Relaxed structures: Pm-3m KMgF3(100) on Pca21 CoAsS(010)

2 cells of KMgF3(100) on 1 of CoAsS(010), with [01-1] along [001]; the film is strained by −0.8% and −0.9% in the plane and +0.7% along its normal. The learned potential PET-MAD placed the film on the substrate, for up to three pairs of terminations. DFT then relaxed up to 6 Å on each side of the interface, with the rest of the substrate held and the rest of the film rigid, and the same atoms of each slab alone.

The interface (16 As, 16 Co, 30 F, 10 K, 10 Mg and 16 S atoms), relaxed in r2SCAN+rVV10:
98
Lattice="5.5386 0 0 0 5.544 0 0 0 56" pbc="T T F"
S 0.743 3.475 7.43
S 3.513 4.838 7.429
Co 2.736 2.874 8.108
Co 5.507 5.437 8.108
As 2.103 0.671 8.618
As 4.87 2.096 8.618
As 2.1 3.445 10.18
As 4.869 4.868 10.181
Co 2.765 0.044 10.879
Co 5.533 2.726 10.879
S 0.677 0.662 11.471
S 3.446 2.109 11.472
S 0.666 3.426 12.922
S 3.435 4.89 12.922
Co 2.772 2.801 13.533
Co 0.003 5.515 13.533
As 2.119 0.664 14.251
As 4.888 2.108 14.251
As 2.119 3.436 15.696
As 4.888 4.88 15.696
Co 2.772 0.029 16.414
Co 0.003 2.743 16.414
S 0.666 0.654 17.025
S 3.435 2.118 17.025
S 0.666 3.426 18.472
S 3.435 4.89 18.472
Co 2.772 2.801 19.083
Co 0.003 5.515 19.083
As 2.119 0.664 19.801
As 4.888 2.108 19.801
As 2.119 3.436 21.246
As 4.888 4.88 21.246
Co 2.772 0.029 21.964
Co 0.003 2.743 21.964
S 0.666 0.654 22.575
S 3.435 2.118 22.575
S 0.664 3.43 24.025
S 3.433 4.888 24.025
Co 2.762 2.812 24.643
Co 5.532 5.506 24.644
As 2.098 0.669 25.328
As 4.868 2.106 25.328
As 2.116 3.439 26.861
As 4.885 4.88 26.862
Co 2.747 0.081 27.41
Co 5.516 2.695 27.409
S 0.75 0.693 28.061
S 3.52 2.083 28.062
F 4.787 4.137 30.459
F 2.018 4.195 30.458
Mg 0.601 0.004 30.691
Mg 3.37 2.783 30.691
F 1.969 1.415 30.766
F 4.738 1.373 30.766
K 3.358 0.019 32.615
K 0.589 2.769 32.615
F 3.362 2.877 32.651
F 0.593 5.455 32.651
Mg 0.585 0 34.641
F 1.97 1.395 34.612
F 4.739 1.394 34.612
Mg 3.354 2.788 34.641
F 1.969 4.165 34.669
F 4.738 4.168 34.669
F 0.584 0.008 36.634
K 3.354 0.008 36.634
K 0.584 2.78 36.634
F 3.354 2.78 36.634
Mg 0.584 0.008 38.622
F 1.969 1.394 38.622
F 4.738 1.394 38.622
Mg 3.354 2.78 38.622
F 1.969 4.166 38.622
F 4.738 4.166 38.622
F 0.584 0.008 40.611
K 3.354 0.008 40.611
K 0.584 2.78 40.611
F 3.354 2.78 40.611
Mg 0.584 0.008 42.599
F 1.969 1.394 42.599
F 4.738 1.394 42.599
Mg 3.354 2.78 42.599
F 1.969 4.166 42.599
F 4.738 4.166 42.599
F 0.583 0.009 44.592
K 3.351 0.007 44.584
K 0.582 2.779 44.584
F 3.352 2.781 44.592
Mg 0.583 0.009 46.594
F 1.968 1.394 46.578
F 4.738 1.396 46.579
Mg 3.352 2.781 46.594
F 1.968 4.168 46.579
F 4.738 4.166 46.578
K 3.354 0.011 48.516
K 0.585 2.783 48.516
F 0.582 0.01 48.583
F 3.351 2.782 48.583

The strained slab of Pm-3m KMgF3(100) alone (30 F, 10 K and 10 Mg atoms), relaxed in r2SCAN+rVV10:
50
Lattice="5.5386 0 0 0 5.544 0 0 0 32" pbc="T T F"
F 1.917 1.402 7.008
F 4.686 1.401 7.005
F 1.916 4.172 7.006
F 4.686 4.174 7.008
Mg 0.533 0.015 7.123
Mg 3.303 2.788 7.123
K 3.302 0.019 9.01
K 0.533 2.784 9.011
F 0.532 0.015 9.069
F 3.302 2.786 9.069
F 1.919 1.4 11.049
F 4.687 1.399 11.049
F 1.919 4.171 11.049
F 4.688 4.171 11.05
Mg 0.535 0.013 11.059
Mg 3.304 2.786 11.059
F 0.534 0.014 13.047
K 3.303 0.014 13.047
K 0.534 2.786 13.047
F 3.303 2.786 13.047
Mg 0.534 0.014 15.035
F 1.919 1.4 15.035
F 4.688 1.4 15.035
Mg 3.303 2.786 15.035
F 1.919 4.172 15.035
F 4.688 4.172 15.035
F 0.534 0.014 17.023
K 3.303 0.014 17.023
K 0.534 2.786 17.023
F 3.303 2.786 17.023
Mg 0.534 0.014 19.011
F 1.919 1.4 19.011
F 4.688 1.4 19.011
Mg 3.303 2.786 19.011
F 1.919 4.172 19.011
F 4.688 4.172 19.011
F 0.533 0.015 21.005
K 3.301 0.013 20.996
K 0.531 2.784 20.996
F 3.302 2.787 21.005
Mg 0.532 0.015 23.006
F 1.918 1.4 22.991
F 4.687 1.401 22.992
Mg 3.301 2.787 23.006
F 1.918 4.173 22.992
F 4.687 4.172 22.991
K 3.303 0.016 24.929
K 0.534 2.788 24.929
F 0.532 0.015 24.995
F 3.301 2.787 24.995

The interface (16 As, 16 Co, 30 F, 10 K, 10 Mg and 16 S atoms), relaxed in r2SCAN+rVV10:
98
Lattice="5.5386 0 0 0 5.544 0 0 0 56" pbc="T T F"
S 0.743 3.475 7.131
S 3.513 4.838 7.13
Co 2.736 2.874 7.809
Co 5.507 5.437 7.809
As 2.103 0.671 8.319
As 4.87 2.096 8.319
As 2.1 3.445 9.881
As 4.869 4.868 9.882
Co 2.765 0.044 10.581
Co 5.533 2.726 10.581
S 0.677 0.662 11.172
S 3.446 2.109 11.173
S 0.666 3.426 12.623
S 3.435 4.89 12.623
Co 2.772 2.801 13.234
Co 0.003 5.515 13.234
As 2.119 0.664 13.952
As 4.888 2.108 13.952
As 2.119 3.436 15.397
As 4.888 4.88 15.397
Co 2.772 0.029 16.115
Co 0.003 2.743 16.115
S 0.666 0.654 16.726
S 3.435 2.118 16.726
S 0.666 3.426 18.173
S 3.435 4.89 18.173
Co 2.772 2.801 18.784
Co 0.003 5.515 18.784
As 2.119 0.664 19.502
As 4.888 2.108 19.502
As 2.119 3.436 20.947
As 4.888 4.88 20.947
Co 2.772 0.029 21.665
Co 0.003 2.743 21.665
S 0.666 0.654 22.276
S 3.435 2.118 22.276
S 0.675 3.43 23.729
S 3.445 4.885 23.729
Co 2.776 2.811 24.348
Co 0.007 5.505 24.348
As 2.112 0.666 25.034
As 4.881 2.104 25.034
As 2.152 3.436 26.576
As 4.921 4.878 26.576
Co 2.782 0.086 27.109
Co 0.013 2.684 27.109
S 0.795 0.7 27.777
S 3.565 2.069 27.775
F 0.628 2.754 30.827
F 3.397 5.487 30.825
K 3.396 2.737 30.937
K 0.626 5.503 30.933
F 2.016 1.347 32.842
F 4.785 1.347 32.842
Mg 0.631 2.735 32.816
Mg 3.4 5.504 32.816
F 2.016 4.119 32.856
F 4.786 4.12 32.856
F 0.633 2.729 34.829
K 3.403 2.733 34.838
K 0.633 5.505 34.838
F 3.403 5.509 34.829
F 2.019 1.347 36.824
F 4.788 1.347 36.824
Mg 0.634 2.733 36.824
F 2.019 4.119 36.824
F 4.788 4.119 36.824
Mg 3.403 5.505 36.824
F 0.634 2.733 38.812
K 3.403 2.733 38.812
K 0.634 5.505 38.812
F 3.403 5.505 38.812
F 2.019 1.347 40.8
F 4.788 1.347 40.8
Mg 0.634 2.733 40.8
F 2.019 4.119 40.8
F 4.788 4.119 40.8
Mg 3.403 5.505 40.8
F 0.634 2.733 42.788
K 3.403 2.733 42.788
K 0.634 5.505 42.788
F 3.403 5.505 42.788
F 2.018 1.345 44.786
F 4.788 1.347 44.784
Mg 0.636 2.733 44.776
F 2.018 4.119 44.784
F 4.787 4.117 44.786
Mg 3.405 5.505 44.776
F 0.633 2.734 46.766
K 3.403 2.734 46.822
K 0.633 5.506 46.822
F 3.402 5.506 46.766
Mg 0.632 2.733 48.711
Mg 3.401 5.505 48.711
F 2.016 1.347 48.827
F 4.785 1.348 48.825
F 2.015 4.12 48.825
F 4.785 4.119 48.827

The strained slab of Pm-3m KMgF3(100) alone (30 F, 10 K and 10 Mg atoms), relaxed in r2SCAN+rVV10:
50
Lattice="5.5386 0 0 0 5.544 0 0 0 32" pbc="T T F"
F 0.648 2.729 7.006
F 3.417 5.501 7.006
K 3.418 2.73 7.072
K 0.648 5.502 7.072
F 2.033 1.343 9.009
F 4.802 1.343 9.01
Mg 0.648 2.729 8.988
F 2.033 4.115 9.01
F 4.802 4.115 9.009
Mg 3.417 5.501 8.988
F 0.648 2.729 10.995
K 3.418 2.729 11.004
K 0.648 5.501 11.004
F 3.417 5.501 10.995
F 2.033 1.342 12.991
F 4.803 1.342 12.991
Mg 0.649 2.728 12.991
F 2.033 4.114 12.991
F 4.803 4.114 12.991
Mg 3.418 5.5 12.991
F 0.649 2.728 14.979
K 3.418 2.728 14.979
K 0.649 5.5 14.979
F 3.418 5.5 14.979
F 2.033 1.342 16.967
F 4.803 1.342 16.967
Mg 0.649 2.728 16.967
F 2.033 4.114 16.967
F 4.803 4.114 16.967
Mg 3.418 5.5 16.967
F 0.649 2.728 18.955
K 3.418 2.728 18.955
K 0.649 5.5 18.955
F 3.418 5.5 18.955
Mg 0.65 2.729 20.943
Mg 3.42 5.501 20.943
F 2.033 1.341 20.953
F 4.802 1.343 20.951
F 2.033 4.115 20.951
F 4.802 4.113 20.953
F 0.648 2.729 22.933
F 3.417 5.501 22.933
K 3.417 2.729 22.989
K 0.648 5.502 22.989
Mg 0.646 2.729 24.878
Mg 3.416 5.501 24.878
F 2.03 1.343 24.994
F 4.799 1.343 24.992
F 2.03 4.115 24.992
F 4.8 4.114 24.994
